Relaxed structures from a DFT study of these cases:
- a 2-atom Sb cluster on a free monolayer of MoS2, with one top S in 16 missing
- a single Sb adatom on a free monolayer of MoS2, with one top S in 16 missing
- a 3-atom Sb cluster on a free monolayer of MoS2, with one top S in 16 missing
- a 4-atom Sb cluster on a free monolayer of MoS2, with one top S in 16 missing
- a 5-atom Sb cluster on a free monolayer of MoS2, with one top S in 16 missing
- a 6-atom Sb cluster on a free monolayer of MoS2, with one top S in 16 missing

They can include metastable forms and reference structures, such as a clean host or a free molecule. Learned potentials proposed many of the starting structures, and made any amorphous part.

A slab (Mo16S31Sb5, net moment 1 μB), relaxed in PBEsol with the first atom held:
52
Lattice="12.6927 0 0 -6.3464 10.9922 0 0 0 21.7" pbc="T T F"
S 1.587 0.916 2.052
S 4.763 0.908 2.03
S 7.941 0.907 2.026
S 11.12 0.913 2.039
S 0.004 3.655 2.042
S 3.173 3.659 2.034
S 6.35 3.658 2.03
S 9.53 3.658 2.028
S -1.593 6.41 2.045
S 1.592 6.406 2.041
S 0.006 9.146 2.028
S 3.178 9.142 2.039
S 4.756 6.404 2.051
S 7.935 6.408 2.057
S -3.173 9.152 2.057
S 6.364 9.145 2.156
Mo 0.009 1.834 3.601
Mo 3.181 1.833 3.584
Mo 6.353 1.823 3.574
Mo 9.523 1.829 3.576
Mo -1.583 4.574 3.586
Mo 1.588 4.574 3.586
Mo 4.758 4.565 3.584
Mo 7.944 4.558 3.58
Mo -3.167 7.32 3.606
Mo 0.003 7.32 3.586
Mo 3.172 7.312 3.6
Mo 6.338 7.263 3.632
Mo -4.712 10.109 3.632
Mo -1.566 10.07 3.579
Mo 1.586 10.067 3.576
Mo 4.729 10.089 3.593
S 4.774 0.914 5.124
S 7.935 0.91 5.12
S 11.098 0.922 5.131
S 6.351 3.645 5.124
S 9.527 3.65 5.129
S 0.002 3.669 5.139
S 3.175 3.658 5.133
S -1.576 6.401 5.141
S 1.579 6.4 5.138
S 7.947 6.364 5.144
S -3.129 9.164 5.144
S 0.012 9.153 5.129
S 3.159 9.156 5.131
S 1.608 0.954 5.162
S 4.733 6.367 5.162
Sb 6.393 9.129 5.637
Sb -4.582 8.136 7.84
Sb 4.845 10.025 7.909
Sb 5.786 7.839 9.444
Sb -5.487 10.296 9.446

A slab (Mo16S31Sb5, net moment 1 μB), relaxed in rev-vdW-DF2 with the first atom held:
52
Lattice="12.6927 0 0 -6.3464 10.9922 0 0 0 21.7" pbc="T T F"
S 1.587 0.916 2.052
S 4.758 0.913 2.028
S 7.938 0.91 2.021
S 11.119 0.912 2.036
S 0.002 3.661 2.039
S 3.173 3.662 2.036
S 6.344 3.663 2.028
S 9.529 3.663 2.024
S -1.594 6.413 2.042
S 1.588 6.408 2.039
S 0.003 9.149 2.024
S 3.181 9.147 2.036
S 4.759 6.407 2.053
S 7.929 6.415 2.055
S -3.179 9.158 2.054
S 6.36 9.149 2.152
Mo 0.007 1.838 3.614
Mo 3.179 1.836 3.605
Mo 6.35 1.827 3.589
Mo 9.52 1.833 3.589
Mo -1.585 4.578 3.604
Mo 1.586 4.578 3.605
Mo 4.757 4.569 3.607
Mo 7.941 4.561 3.594
Mo -3.17 7.323 3.62
Mo 0 7.324 3.604
Mo 3.17 7.315 3.614
Mo -1.569 10.074 3.594
Mo 1.584 10.071 3.589
Mo 4.731 10.09 3.615
Mo 6.335 7.274 3.656
Mo -4.721 10.11 3.655
S 4.774 0.916 5.162
S 7.934 0.912 5.154
S 11.097 0.932 5.163
S 1.602 0.958 5.202
S 6.352 3.647 5.162
S -0.001 3.671 5.175
S 3.171 3.662 5.173
S 9.523 3.652 5.164
S -1.58 6.406 5.177
S 1.578 6.405 5.175
S 4.728 6.374 5.202
S 7.947 6.364 5.176
S -3.128 9.168 5.177
S 0.01 9.158 5.164
S 3.153 9.155 5.163
Sb 6.39 9.133 5.698
Sb -4.562 8.123 7.933
Sb 4.818 10.043 7.999
Sb 5.771 7.828 9.526
Sb -5.48 10.315 9.53

A slab (Mo16S31Sb6), relaxed in r2SCAN+rVV10 with the first atom held:
53
Lattice="12.6927 0 0 -6.3464 10.9922 0 0 0 21.7" pbc="T T F"
S 1.587 0.916 2.052
S 4.77 6.42 2.045
S 7.895 6.421 2.039
S -3.195 9.203 2.042
S 3.169 9.203 2.048
S 6.332 9.176 1.996
S 4.752 0.935 2.101
S 7.914 0.934 2.102
S 11.078 0.914 2.053
S -0.007 3.677 2.075
S 3.173 3.671 2.087
S 6.335 3.672 2.1
S 9.495 3.67 2.085
S -1.604 6.427 2.06
S 1.576 6.425 2.068
S -0.015 9.188 2.084
Mo -0.012 1.816 3.61
Mo 3.154 1.834 3.647
Mo 9.513 1.834 3.644
Mo -1.604 4.594 3.622
Mo 1.584 4.592 3.633
Mo 4.757 4.607 3.643
Mo 7.915 4.607 3.64
Mo -0.016 7.345 3.62
Mo -3.215 7.361 3.592
Mo 3.189 7.362 3.598
Mo 6.333 7.397 3.559
Mo -4.822 10.062 3.564
Mo -1.614 10.09 3.64
Mo 1.587 10.09 3.642
Mo 4.798 10.064 3.57
Mo 6.334 1.847 3.664
S 7.883 6.508 5.148
S 1.522 0.85 5.165
S 4.735 0.92 5.213
S 7.931 0.921 5.21
S 11.139 0.859 5.168
S -0.011 3.661 5.171
S 3.167 3.679 5.192
S 6.337 3.695 5.213
S 9.511 3.683 5.195
S -1.626 6.437 5.159
S 1.594 6.445 5.16
S 4.789 6.513 5.159
S -3.276 9.167 5.16
S -0.016 9.167 5.193
S 3.247 9.172 5.162
Sb -0.264 6.728 8.104
Sb 1.139 3.224 8.242
Sb 8.826 5.689 8.288
Sb 2.348 5.522 8.802
Sb -2.784 8.025 8.941
Sb -1.317 4.534 9.225

A slab (Mo16S31Sb6), relaxed in r2SCAN+rVV10 with the first atom held:
53
Lattice="12.6927 0 0 -6.3464 10.9922 0 0 0 21.7" pbc="T T F"
S 1.587 0.916 2.052
S 11.061 0.916 2.045
S 7.883 6.42 2.047
S -3.203 9.198 2.044
S 3.152 9.201 2.043
S 6.323 9.174 1.992
S 4.74 0.941 2.109
S 7.899 0.94 2.106
S -0.024 3.678 2.077
S 3.16 3.676 2.101
S 6.319 3.675 2.113
S 9.483 3.675 2.096
S -1.615 6.426 2.069
S 1.563 6.426 2.07
S 4.759 6.418 2.052
S -0.026 9.193 2.085
Mo -0.023 1.81 3.6
Mo 9.502 1.835 3.647
Mo -1.615 4.593 3.638
Mo 1.564 4.594 3.638
Mo -3.225 7.36 3.6
Mo -0.026 7.352 3.624
Mo 3.176 7.363 3.599
Mo 6.323 7.401 3.564
Mo -4.83 10.062 3.561
Mo -1.624 10.094 3.642
Mo 1.575 10.092 3.643
Mo 4.784 10.063 3.558
Mo 3.142 1.837 3.656
Mo 6.321 1.85 3.673
Mo 4.742 4.61 3.658
Mo 7.902 4.608 3.651
S 1.509 0.847 5.163
S 4.722 0.922 5.219
S 7.922 0.922 5.216
S 11.13 0.853 5.159
S -0.026 3.647 5.17
S 3.144 3.684 5.21
S 6.324 3.696 5.225
S 9.498 3.681 5.203
S -1.63 6.447 5.17
S 1.576 6.449 5.162
S 4.777 6.519 5.166
S 7.868 6.515 5.159
S -3.287 9.17 5.16
S -0.028 9.173 5.197
S 3.237 9.173 5.151
Sb 0.173 5.604 8.115
Sb -3.221 7.247 8.354
Sb 2.189 8.803 8.385
Sb -2.511 4.766 9.03
Sb 2.926 6.308 8.972
Sb -0.494 7.936 9.262

A slab (Mo16S31Sb6), relaxed in r2SCAN+rVV10 with the first atom held:
53
Lattice="12.6927 0 0 -6.3464 10.9922 0 0 0 21.7" pbc="T T F"
S 1.587 0.916 2.052
S 11.069 0.915 2.048
S -3.2 9.196 2.046
S 3.157 9.2 2.044
S 6.329 9.177 2.002
S 4.745 0.936 2.1
S 7.905 0.938 2.103
S -0.021 3.674 2.071
S 3.169 3.67 2.087
S 6.327 3.676 2.104
S 9.487 3.675 2.09
S -1.611 6.429 2.07
S 1.571 6.428 2.067
S 4.762 6.424 2.054
S 7.889 6.425 2.051
S -0.02 9.188 2.084
Mo -0.019 1.812 3.604
Mo 3.148 1.833 3.648
Mo 9.506 1.837 3.645
Mo -1.611 4.594 3.628
Mo 1.574 4.59 3.621
Mo 4.746 4.607 3.647
Mo 7.907 4.609 3.646
Mo -0.021 7.348 3.625
Mo -3.219 7.359 3.606
Mo 3.18 7.363 3.605
Mo 6.326 7.401 3.57
Mo -4.82 10.065 3.567
Mo -1.619 10.089 3.638
Mo 1.578 10.092 3.643
Mo 4.784 10.062 3.563
Mo 6.325 1.849 3.665
S 1.517 0.851 5.168
S 4.729 0.92 5.206
S 7.923 0.925 5.214
S 11.132 0.856 5.162
S -0.019 3.657 5.165
S 3.152 3.681 5.194
S 6.327 3.696 5.215
S 9.505 3.684 5.197
S -1.625 6.439 5.172
S 1.582 6.436 5.158
S 4.78 6.515 5.168
S 7.875 6.508 5.165
S -3.278 9.171 5.163
S -0.023 9.168 5.195
S 3.24 9.176 5.157
Sb 1.997 4.691 8.139
Sb 4.896 2.303 8.364
Sb 4.108 7.809 8.359
Sb 1.515 7.518 8.904
Sb 2.338 1.873 8.96
Sb 4.377 5.043 9.323

A slab (Mo16S31Sb6), relaxed in r2SCAN+rVV10 with the first atom held:
53
Lattice="12.6927 0 0 -6.3464 10.9922 0 0 0 21.7" pbc="T T F"
S 1.587 0.916 2.052
S 4.769 6.427 2.044
S 7.896 6.425 2.042
S -3.194 9.205 2.048
S 3.166 9.204 2.049
S 6.33 9.181 1.998
S 4.751 0.935 2.1
S 7.917 0.936 2.101
S 11.08 0.92 2.053
S -0.009 3.679 2.076
S 3.17 3.675 2.085
S 6.335 3.677 2.097
S 9.497 3.674 2.085
S -1.607 6.431 2.065
S 1.576 6.429 2.07
S -0.014 9.191 2.087
Mo -0.012 1.819 3.61
Mo 3.155 1.838 3.641
Mo 9.512 1.839 3.643
Mo -1.606 4.598 3.623
Mo 1.583 4.595 3.633
Mo 4.756 4.609 3.637
Mo 7.915 4.609 3.639
Mo -0.017 7.348 3.622
Mo -3.219 7.365 3.598
Mo 3.188 7.365 3.599
Mo 6.332 7.402 3.56
Mo -4.824 10.065 3.567
Mo -1.612 10.094 3.643
Mo 1.586 10.094 3.643
Mo 4.793 10.07 3.568
Mo 6.334 1.85 3.659
S 7.878 6.507 5.148
S 1.528 0.861 5.163
S 4.735 0.928 5.209
S 7.93 0.927 5.208
S 11.139 0.864 5.167
S -0.011 3.665 5.172
S 3.165 3.684 5.191
S 6.334 3.698 5.207
S 9.511 3.685 5.195
S -1.625 6.44 5.161
S 1.594 6.446 5.163
S 4.784 6.507 5.157
S -3.273 9.174 5.162
S -0.013 9.168 5.195
S 3.245 9.173 5.162
Sb -0.251 6.676 8.118
Sb 1.102 3.156 8.245
Sb 8.819 5.673 8.283
Sb 2.338 5.435 8.849
Sb -2.758 7.995 8.95
Sb -1.34 4.489 9.229

A slab (Mo16S31Sb6), relaxed in r2SCAN+rVV10 with the first atom held:
53
Lattice="12.6927 0 0 -6.3464 10.9922 0 0 0 21.7" pbc="T T F"
S 1.587 0.916 2.052
S 11.067 0.915 2.05
S 3.156 9.198 2.046
S 6.325 9.174 1.998
S 4.742 0.941 2.11
S 7.906 0.937 2.108
S -0.023 3.68 2.078
S 3.163 3.675 2.102
S 6.323 3.676 2.114
S 9.487 3.675 2.099
S -1.611 6.427 2.077
S 1.567 6.426 2.072
S 4.763 6.416 2.053
S 7.89 6.421 2.055
S -3.198 9.196 2.052
S -0.022 9.193 2.088
Mo -0.02 1.813 3.602
Mo 9.505 1.835 3.649
Mo -1.614 4.593 3.64
Mo 1.565 4.595 3.639
Mo -3.222 7.361 3.608
Mo -0.021 7.354 3.627
Mo 3.18 7.361 3.6
Mo 6.325 7.401 3.568
Mo -4.828 10.063 3.565
Mo -1.62 10.095 3.646
Mo 1.577 10.092 3.645
Mo 4.786 10.063 3.562
Mo 3.145 1.838 3.654
Mo 6.324 1.849 3.673
Mo 4.744 4.608 3.657
Mo 7.904 4.607 3.654
S 1.516 0.857 5.164
S 4.726 0.922 5.217
S 7.926 0.921 5.216
S 11.134 0.855 5.162
S -0.024 3.647 5.171
S 3.143 3.685 5.211
S 6.326 3.694 5.222
S 9.502 3.678 5.205
S -1.622 6.446 5.174
S 1.581 6.45 5.165
S 4.775 6.509 5.168
S 7.873 6.51 5.166
S -3.281 9.173 5.165
S -0.023 9.173 5.201
S 3.239 9.169 5.152
Sb 0.383 5.479 8.099
Sb -3.018 7.085 8.283
Sb 2.388 8.72 8.328
Sb 3.12 6.232 8.935
Sb -2.271 4.634 9.05
Sb -0.305 7.838 9.182

A slab (Mo16S31Sb6), relaxed in r2SCAN+rVV10 with the first atom held:
53
Lattice="12.6927 0 0 -6.3464 10.9922 0 0 0 21.7" pbc="T T F"
S 1.587 0.916 2.052
S 4.761 0.904 2.044
S 7.932 0.904 2.041
S 11.111 0.918 2.044
S 0.002 3.658 2.049
S 3.172 3.658 2.042
S 6.347 3.655 2.043
S 9.526 3.662 2.038
S 0 9.145 2.046
S -1.587 6.403 2.055
S 1.588 6.402 2.053
S 4.75 6.399 2.055
S 7.947 6.401 2.056
S -3.163 9.142 2.059
S 3.163 9.139 2.052
S 6.351 9.149 2.155
Mo 0.003 1.834 3.608
Mo 3.179 1.833 3.597
Mo 6.347 1.823 3.596
Mo 9.515 1.834 3.59
Mo -1.584 4.571 3.606
Mo 1.588 4.572 3.605
Mo 4.755 4.563 3.6
Mo 7.94 4.564 3.598
Mo -3.164 7.314 3.621
Mo 0.001 7.316 3.607
Mo 3.166 7.312 3.616
Mo 6.347 7.254 3.627
Mo -4.704 10.1 3.63
Mo -1.576 10.065 3.604
Mo 1.578 10.065 3.601
Mo 4.704 10.097 3.618
S 11.092 0.94 5.149
S 1.604 0.941 5.17
S 4.766 0.912 5.152
S 7.932 0.911 5.151
S 6.348 3.648 5.151
S 0.003 3.662 5.164
S 3.175 3.655 5.158
S 9.519 3.653 5.156
S -1.576 6.395 5.167
S 1.58 6.397 5.165
S 4.743 6.372 5.175
S 7.953 6.372 5.175
S -3.137 9.15 5.181
S 0.002 9.149 5.161
S 3.141 9.148 5.173
Sb 6.339 9.152 5.516
Sb 6.233 9.136 8.319
Sb 10.907 1.987 8.413
Sb 3.652 10.303 8.719
Sb 0.764 0.812 8.867
Sb 11.392 0.656 10.872

A slab (Mo16S31Sb6), relaxed in r2SCAN+rVV10 with the first atom held:
53
Lattice="12.6927 0 0 -6.3464 10.9922 0 0 0 21.7" pbc="T T F"
S 1.587 0.916 2.052
S 4.763 0.906 2.038
S 7.936 0.905 2.038
S 11.114 0.92 2.045
S 0.005 3.65 2.048
S 3.173 3.655 2.04
S 6.348 3.652 2.038
S 9.528 3.654 2.034
S -1.583 6.401 2.044
S 1.593 6.401 2.047
S 7.949 6.398 2.044
S -3.162 9.142 2.046
S 0.004 9.145 2.034
S 3.165 9.138 2.045
S 4.75 6.397 2.05
S 6.352 9.149 2.15
Mo 0.003 1.829 3.613
Mo 3.18 1.83 3.597
Mo 6.35 1.821 3.592
Mo 9.52 1.831 3.593
Mo -1.582 4.569 3.597
Mo 1.588 4.57 3.601
Mo 4.757 4.561 3.597
Mo 7.944 4.559 3.589
Mo 6.348 7.25 3.62
Mo -3.161 7.314 3.607
Mo 0.005 7.317 3.598
Mo 3.168 7.313 3.612
Mo -4.699 10.099 3.624
Mo -1.572 10.065 3.592
Mo 1.579 10.063 3.594
Mo 4.704 10.099 3.612
S 4.769 0.907 5.148
S 7.932 0.908 5.145
S 6.352 3.648 5.147
S 1.608 0.936 5.176
S 11.092 0.933 5.168
S 0.002 3.663 5.159
S 3.176 3.653 5.156
S 9.523 3.653 5.152
S -1.574 6.396 5.154
S 1.581 6.397 5.159
S 4.745 6.371 5.174
S 7.957 6.367 5.158
S -3.129 9.148 5.164
S 0.003 9.148 5.153
S 3.143 9.15 5.168
Sb 6.34 9.15 5.5
Sb 6.067 9.27 8.271
Sb -3.295 6.774 8.547
Sb 6.582 6.519 8.874
Sb -3.854 9.54 8.921
Sb 8.214 7.628 10.976

A slab (Mo16S31Sb6), relaxed in PBEsol with the first atom held:
53
Lattice="12.6927 0 0 -6.3464 10.9922 0 0 0 21.7" pbc="T T F"
S 1.587 0.916 2.052
S 11.075 0.924 2.048
S 4.77 6.428 2.046
S 7.892 6.429 2.041
S -3.196 9.209 2.046
S 3.164 9.205 2.044
S 6.332 9.18 2.014
S 4.746 0.937 2.095
S 7.915 0.938 2.092
S -0.007 3.683 2.079
S 3.167 3.678 2.084
S 6.331 3.68 2.09
S 9.496 3.674 2.078
S -1.616 6.432 2.059
S 1.578 6.425 2.068
S -0.018 9.195 2.078
Mo -0.014 1.819 3.599
Mo 3.152 1.842 3.632
Mo 9.51 1.842 3.63
Mo 6.332 1.852 3.643
Mo -1.61 4.602 3.61
Mo 1.585 4.597 3.63
Mo 4.753 4.612 3.627
Mo 7.915 4.611 3.624
Mo -0.022 7.348 3.599
Mo -3.222 7.37 3.589
Mo 3.186 7.369 3.589
Mo 6.332 7.394 3.56
Mo -4.816 10.069 3.565
Mo -1.614 10.093 3.631
Mo 1.583 10.094 3.627
Mo 4.783 10.077 3.559
S 1.528 0.869 5.147
S 11.131 0.869 5.148
S -1.625 6.443 5.144
S 1.586 6.455 5.148
S 4.777 6.504 5.142
S 7.887 6.496 5.135
S 3.237 9.18 5.142
S 4.738 0.929 5.186
S 7.926 0.927 5.183
S -0.01 3.662 5.154
S 3.166 3.684 5.18
S 6.335 3.697 5.184
S 9.506 3.688 5.175
S -3.267 9.176 5.152
S -0.013 9.164 5.17
Sb -0.278 6.684 7.905
Sb 0.967 3.141 7.966
Sb 8.791 5.728 8.032
Sb 2.266 5.374 8.606
Sb -2.751 8.013 8.765
Sb -1.409 4.515 9.008

A slab (Mo16S31Sb6), relaxed in rev-vdW-DF2 with the first atom held:
53
Lattice="12.6927 0 0 -6.3464 10.9922 0 0 0 21.7" pbc="T T F"
S 1.587 0.916 2.052
S 4.771 6.426 2.045
S 7.896 6.424 2.042
S -3.193 9.206 2.047
S 3.167 9.205 2.049
S 6.331 9.181 1.998
S 4.752 0.934 2.099
S 7.918 0.935 2.1
S 11.08 0.919 2.054
S -0.011 3.68 2.078
S 3.173 3.675 2.084
S 6.337 3.678 2.096
S 9.5 3.675 2.086
S -1.605 6.429 2.066
S 1.576 6.429 2.069
S -0.012 9.189 2.086
Mo -0.011 1.819 3.622
Mo -1.605 4.599 3.639
Mo 1.586 4.594 3.643
Mo 4.757 4.61 3.648
Mo -0.017 7.347 3.633
Mo -3.217 7.365 3.608
Mo 3.188 7.366 3.609
Mo 6.334 7.402 3.574
Mo -4.821 10.063 3.579
Mo 4.794 10.07 3.582
Mo 3.155 1.838 3.651
Mo 6.335 1.85 3.669
Mo 9.513 1.839 3.654
Mo 7.918 4.609 3.651
Mo -1.611 10.092 3.653
Mo 1.587 10.093 3.654
S 1.53 0.861 5.185
S 4.737 0.927 5.23
S 7.93 0.927 5.23
S 11.138 0.865 5.191
S -0.004 3.662 5.195
S 3.166 3.682 5.214
S 6.335 3.696 5.23
S 9.511 3.683 5.22
S -1.626 6.442 5.186
S 1.596 6.445 5.187
S 4.784 6.508 5.181
S 7.883 6.505 5.171
S -3.271 9.173 5.187
S -0.012 9.169 5.218
S 3.245 9.173 5.186
Sb -0.271 6.7 8.073
Sb 1.033 3.124 8.171
Sb 8.746 5.739 8.214
Sb 2.321 5.392 8.781
Sb -2.793 8.062 8.894
Sb -1.408 4.507 9.183

A slab (Mo16S31Sb6), relaxed in PBEsol with the first atom held:
53
Lattice="12.6927 0 0 -6.3464 10.9922 0 0 0 21.7" pbc="T T F"
S 1.587 0.916 2.052
S 4.76 0.905 2.042
S 7.932 0.902 2.041
S 11.11 0.917 2.047
S 0.001 3.658 2.048
S 3.168 3.659 2.041
S 6.345 3.656 2.041
S 9.525 3.661 2.037
S 0.001 9.144 2.044
S -1.587 6.404 2.052
S 1.587 6.403 2.051
S 4.75 6.399 2.054
S 7.944 6.402 2.053
S -3.166 9.144 2.057
S 3.163 9.141 2.055
S 6.348 9.15 2.151
Mo 0.004 1.835 3.602
Mo 3.179 1.833 3.59
Mo 6.347 1.823 3.586
Mo 9.516 1.834 3.583
Mo -1.585 4.572 3.596
Mo 1.586 4.572 3.597
Mo 4.753 4.563 3.591
Mo 7.939 4.564 3.589
Mo -3.165 7.313 3.61
Mo 0 7.316 3.599
Mo 3.166 7.311 3.608
Mo 6.345 7.253 3.618
Mo -4.705 10.1 3.62
Mo -1.576 10.065 3.593
Mo 1.578 10.063 3.595
Mo 4.704 10.097 3.613
S 4.767 0.911 5.135
S 7.93 0.912 5.134
S 11.093 0.942 5.138
S 6.347 3.648 5.133
S 0 3.663 5.148
S 3.173 3.655 5.143
S 9.519 3.654 5.14
S 1.58 6.397 5.149
S 0 9.149 5.145
S 1.602 0.941 5.158
S -1.579 6.396 5.151
S 4.74 6.372 5.16
S 7.952 6.373 5.159
S -3.138 9.148 5.16
S 3.142 9.146 5.161
Sb 6.341 9.151 5.511
Sb 10.883 2.048 8.295
Sb 6.182 9.193 8.319
Sb 3.609 10.379 8.626
Sb 0.723 0.868 8.796
Sb 11.336 0.739 10.777

A slab (Mo16S31Sb6), relaxed in rev-vdW-DF2 with the first atom held:
53
Lattice="12.6927 0 0 -6.3464 10.9922 0 0 0 21.7" pbc="T T F"
S 1.587 0.916 2.052
S 4.761 0.907 2.045
S 7.93 0.906 2.042
S 11.111 0.92 2.043
S 0.001 3.661 2.048
S 3.169 3.66 2.043
S 6.345 3.657 2.044
S 9.524 3.663 2.039
S -0.002 9.146 2.047
S -1.59 6.408 2.057
S 1.587 6.407 2.054
S 4.75 6.404 2.059
S 7.942 6.407 2.06
S -3.167 9.143 2.062
S 3.163 9.139 2.053
S 6.35 9.149 2.154
Mo 0.004 1.837 3.619
Mo 3.178 1.834 3.611
Mo 6.347 1.825 3.61
Mo 9.517 1.834 3.602
Mo -1.585 4.574 3.617
Mo 1.586 4.575 3.617
Mo 4.753 4.565 3.614
Mo 7.937 4.566 3.61
Mo -3.166 7.316 3.637
Mo 0 7.318 3.622
Mo 3.165 7.314 3.632
Mo 6.344 7.26 3.646
Mo -4.71 10.102 3.643
Mo -1.577 10.067 3.616
Mo 1.578 10.066 3.613
Mo 4.708 10.097 3.628
S 1.601 0.943 5.196
S 4.765 0.913 5.178
S 7.932 0.912 5.175
S 11.095 0.938 5.17
S 0.001 3.665 5.187
S 3.172 3.657 5.183
S 6.347 3.651 5.176
S 9.517 3.654 5.177
S -1.579 6.397 5.194
S 1.578 6.398 5.192
S 4.739 6.372 5.204
S 7.95 6.372 5.203
S -3.14 9.153 5.204
S 0.001 9.152 5.186
S 3.143 9.153 5.198
Sb 6.336 9.159 5.565
Sb 10.878 2.318 8.349
Sb 6.076 9.391 8.412
Sb 3.502 10.654 8.633
Sb 0.717 1.066 8.815
Sb 11.309 0.936 10.826
